Relaxed point defects in Pb2ZrTiO6 (I4mm)

Each is one defect in a periodic cell, named by the atoms that it adds and removes. Nearby atoms may have rearranged, and its site needn't be the most stable one. Unless it was free, the lattice is the bulk crystal's, which may come from another functional.

Cd in place of one Ti atom (CdO36Pb12Ti5Zr6, charge -1, atomic moments summing to 0.6 μB), loosely relaxed in r2SCAN:
60
Lattice="8.5179 2.8393 -4.2139 -2.8393 8.5179 -4.2139 2.8393 8.5179 4.2139" pbc="T T T"
O 4.247 9.884 -6.926
Zr 5.757 11.407 -6.757
O 2.719 8.463 -4.768
O 5.664 11.272 -4.807
O 5.63 5.612 -4.555
Pb 3.122 11.663 -4.471
Pb 5.858 8.89 -4.375
Pb 0.176 8.564 -4.304
Pb 2.943 5.802 -4.232
Pb 8.499 11.369 -4.206
Pb 5.801 14.076 -4.25
O 4.102 9.925 -3.118
O 7.243 12.868 -2.866
O 4.301 12.837 -2.816
O 1.453 6.983 -2.707
O -1.288 7.114 -2.678
O 7.099 9.891 -2.727
O 1.455 12.694 -2.704
O 1.333 4.218 -2.625
O 6.958 4.224 -2.614
O 4.239 4.311 -2.635
O 7.146 6.986 -2.643
O 4.279 7.068 -2.636
O -1.48 10.151 -2.569
O 4.274 15.7 -2.625
O 7.069 15.676 -2.623
O 1.234 9.847 -2.528
Ti 0.039 5.706 -2.382
Ti 5.704 5.767 -2.429
Ti 0.078 11.404 -2.369
Ti 5.697 17.034 -2.378
Zr 2.851 2.844 -2.27
Zr 2.802 8.521 -2.294
Zr 8.562 8.528 -2.306
Zr 2.858 14.205 -2.337
Zr 8.581 14.26 -2.285
Cd 5.869 11.563 -1.762
O 4.281 9.962 -1.638
O 5.658 5.715 -0.569
O 0.053 5.72 -0.546
O 0.092 11.56 -0.542
O 2.783 2.69 -0.355
O 8.525 8.471 -0.359
O 2.879 14.131 -0.387
O 2.655 8.266 -0.327
Pb 2.886 5.831 -0.055
Pb -0.032 14.156 -0.065
Pb 0.144 2.944 -0.015
Pb 5.809 8.416 -0.034
Pb 8.554 11.403 0.021
Pb 2.758 11.497 -0.036
O 4.305 9.87 1.381
O 1.537 4.289 1.499
O 7.154 9.935 1.494
O 1.556 10.001 1.543
O 4.205 7.119 1.552
O 1.433 12.93 1.571
O 1.443 7.198 1.716
Ti 2.876 8.576 1.798
O 2.917 8.642 3.644

Cd in place of one Ti atom (CdO36Pb12Ti5Zr6, charge +1, atomic moments summing to 0.9 μB), loosely relaxed in r2SCAN:
60
Lattice="8.5179 2.8393 -4.2139 -2.8393 8.5179 -4.2139 2.8393 8.5179 4.2139" pbc="T T T"
O 4.24 9.917 -7.021
Zr 5.788 11.371 -6.66
O 2.754 8.582 -4.773
O 5.651 11.073 -4.744
O 5.677 5.634 -4.526
Pb 3.057 11.658 -4.518
Pb 0.22 8.525 -4.325
Pb 5.802 8.657 -4.284
Pb 5.846 14.281 -4.293
Pb 2.998 5.79 -4.227
O 4.008 10.036 -2.916
O 4.294 12.903 -2.915
O 7.294 12.925 -2.856
O 1.489 6.948 -2.764
O 1.496 12.642 -2.761
O 1.313 4.191 -2.652
O 4.146 4.348 -2.663
O -1.235 7.136 -2.748
O 4.321 7.133 -2.7
O 7.196 6.897 -2.62
O 7.054 15.698 -2.575
O 4.237 15.762 -2.574
O 6.93 4.173 -2.55
O -1.527 10.188 -2.467
Ti 5.74 5.717 -2.439
Zr 8.613 8.556 -2.355
O 6.839 9.578 -2.41
O 1.173 9.761 -2.431
Ti 0.097 11.406 -2.37
Cd 5.837 11.466 -2.438
Zr 2.872 14.238 -2.398
Ti 5.725 17.078 -2.391
Ti 0.047 5.724 -2.324
Zr 8.583 14.302 -2.261
Zr 2.846 2.807 -2.231
Zr 2.795 8.49 -2.25
O 4.129 10.112 -1.445
O 5.561 5.744 -0.57
O 0.021 5.799 -0.499
O 0.204 11.613 -0.529
O 8.491 8.368 -0.379
O 2.795 14.021 -0.428
O 2.821 2.632 -0.318
O 2.601 8.167 -0.294
Pb 5.958 8.481 -0.197
Pb 3.003 5.727 -0.112
Pb 0.183 8.636 -0.069
Pb 8.697 11.341 -0.078
Pb 0.118 14.219 -0.127
Pb 0.142 2.865 0.024
Pb 2.721 11.59 0.027
O 4.299 9.862 1.377
O 7.142 9.986 1.372
O 1.596 4.316 1.527
O 1.597 10.079 1.453
O 1.442 12.977 1.627
O 4.051 7.017 1.671
O 1.259 7.379 1.839
Ti 2.915 8.572 1.815
O 2.866 8.714 3.674

Cd in place of one Ti atom (CdO36Pb12Ti5Zr6, charge +4), loosely relaxed in r2SCAN:
60
Lattice="8.5179 2.8393 -4.2139 -2.8393 8.5179 -4.2139 2.8393 8.5179 4.2139" pbc="T T T"
Zr 5.655 11.349 -6.68
O 4.496 9.599 -6.613
O 1.932 10.328 -6.318
O 2.73 8.15 -4.8
O 5.859 11.753 -4.759
O 5.797 6.019 -4.543
Pb 5.621 8.599 -4.496
Pb 5.525 14.131 -4.48
Pb 8.37 5.7 -4.403
Pb -0.127 8.479 -4.363
Pb 2.423 11.408 -4.361
Pb 8.285 11.283 -4.326
O 3.874 10.187 -3.381
O 6.85 3.97 -3.138
O 4.034 16.059 -3.101
O 4.196 4.338 -2.984
O 6.999 9.697 -2.916
O -1.489 10.116 -2.811
O 1.29 4.202 -2.745
O 1.254 9.878 -2.732
O 6.886 15.498 -2.724
Zr 2.789 8.524 -2.556
Ti 5.647 5.725 -2.545
O 1.519 6.941 -2.469
O -1.235 7.177 -2.486
O 1.631 12.525 -2.504
Zr 2.74 2.884 -2.353
O 7.298 6.733 -2.403
Zr 8.511 8.525 -2.379
Cd 5.558 11.338 -2.397
O 4.607 13.318 -2.439
Zr 2.808 14.193 -2.413
Ti 5.747 17.026 -2.373
Ti -0.013 5.687 -2.346
O 4.586 7.253 -2.293
Ti -0.102 11.321 -2.318
Zr 8.498 14.202 -2.32
O 7.65 12.334 -1.902
O 5.769 5.001 -0.667
O 3.242 8.937 -0.567
O 0.076 5.479 -0.509
O 2.857 14.438 -0.454
O 3.047 3.094 -0.357
O 8.613 9.2 -0.391
O 0.009 11.154 -0.449
Pb 5.446 14.18 -0.267
Pb 2.66 5.711 -0.19
O 5.985 10.632 -0.194
Pb 2.596 11.38 -0.168
Pb -0.06 14.181 -0.114
Pb 5.297 8.571 0.043
Pb 8.185 11.332 -0.029
O 4.159 7.085 1.25
O 1.436 7.223 1.385
O 1.371 12.908 1.518
O 1.662 4.371 1.742
O 1.736 10.086 1.706
O 4.475 9.667 1.844
Ti 2.762 8.513 1.889
O 2.909 8.211 3.666

Cd in place of one Ti atom (CdO36Pb12Ti5Zr6, charge +3, atomic moments summing to 0.9 μB), loosely relaxed in r2SCAN:
60
Lattice="8.5179 2.8393 -4.2139 -2.8393 8.5179 -4.2139 2.8393 8.5179 4.2139" pbc="T T T"
O 4.209 9.91 -7.12
Zr 5.77 11.323 -6.687
O 6.886 13.085 -6.401
O 2.838 8.685 -4.75
O 5.531 10.923 -4.791
Pb 3.089 11.549 -4.643
O 5.62 5.591 -4.526
Pb 0.27 8.472 -4.385
Pb 5.919 14.297 -4.433
Pb 5.769 8.564 -4.275
Pb 2.977 5.742 -4.196
O 4.445 13.035 -3.211
O 7.278 12.997 -3.064
O 1.56 12.592 -2.879
O 1.514 6.924 -2.77
O -1.209 7.102 -2.769
O 1.292 4.146 -2.663
O 7.192 6.891 -2.654
O 4.329 7.187 -2.706
O 3.878 10.282 -2.703
O 4.091 4.377 -2.58
Cd 5.858 11.473 -2.557
O 7.059 15.696 -2.584
O 6.908 4.162 -2.55
Zr 2.93 14.205 -2.507
Ti 5.741 5.721 -2.431
Zr 8.627 8.553 -2.405
O 6.849 9.588 -2.368
O 1.104 9.695 -2.42
Ti 0.194 11.433 -2.409
O 4.199 15.799 -2.411
Ti 5.723 17.054 -2.365
Ti 0.066 5.746 -2.261
O 9.809 10.203 -2.275
Zr 2.859 2.772 -2.191
Zr 2.823 8.537 -2.228
Zr 8.554 14.322 -2.248
O 3.954 10.329 -1.232
O 5.54 5.844 -0.571
O 2.834 13.656 -0.551
O 0.078 5.814 -0.453
O 0.487 11.637 -0.535
O 8.429 8.159 -0.39
O 2.745 2.544 -0.263
O 2.625 8.127 -0.284
Pb 3.027 5.725 -0.162
Pb 5.926 8.498 -0.226
Pb 0.208 8.679 -0.172
Pb 0.157 14.195 -0.217
Pb 8.676 11.353 -0.087
Pb 0.14 2.806 0.058
Pb 2.694 11.584 0.218
O 4.233 9.929 1.355
O 7.143 9.979 1.374
O 1.602 10.088 1.427
O 1.665 4.327 1.611
O 4.088 6.999 1.739
O 1.486 12.943 1.71
Ti 2.928 8.512 1.836
O 2.927 8.745 3.695
